Relaxed crystal structures

AlAs (P63mc), relaxed in HSE06:
{"group": "P6_3mc", "cell": {"a": 4.014, "c": 6.582}, "sites": [["Al", "2b", "1/3", "2/3", 0], ["As", "2b", "1/3", "2/3", 0.3748]]}

RbAu (P63/mmc), relaxed in HSE06:
{"group": "P6_3/mmc", "cell": {"a": 6.068, "c": 7.083}, "sites": [["Rb", "2c", "1/3", "2/3", 0.25], ["Au", "2d", "1/3", "2/3", 0.75]]}
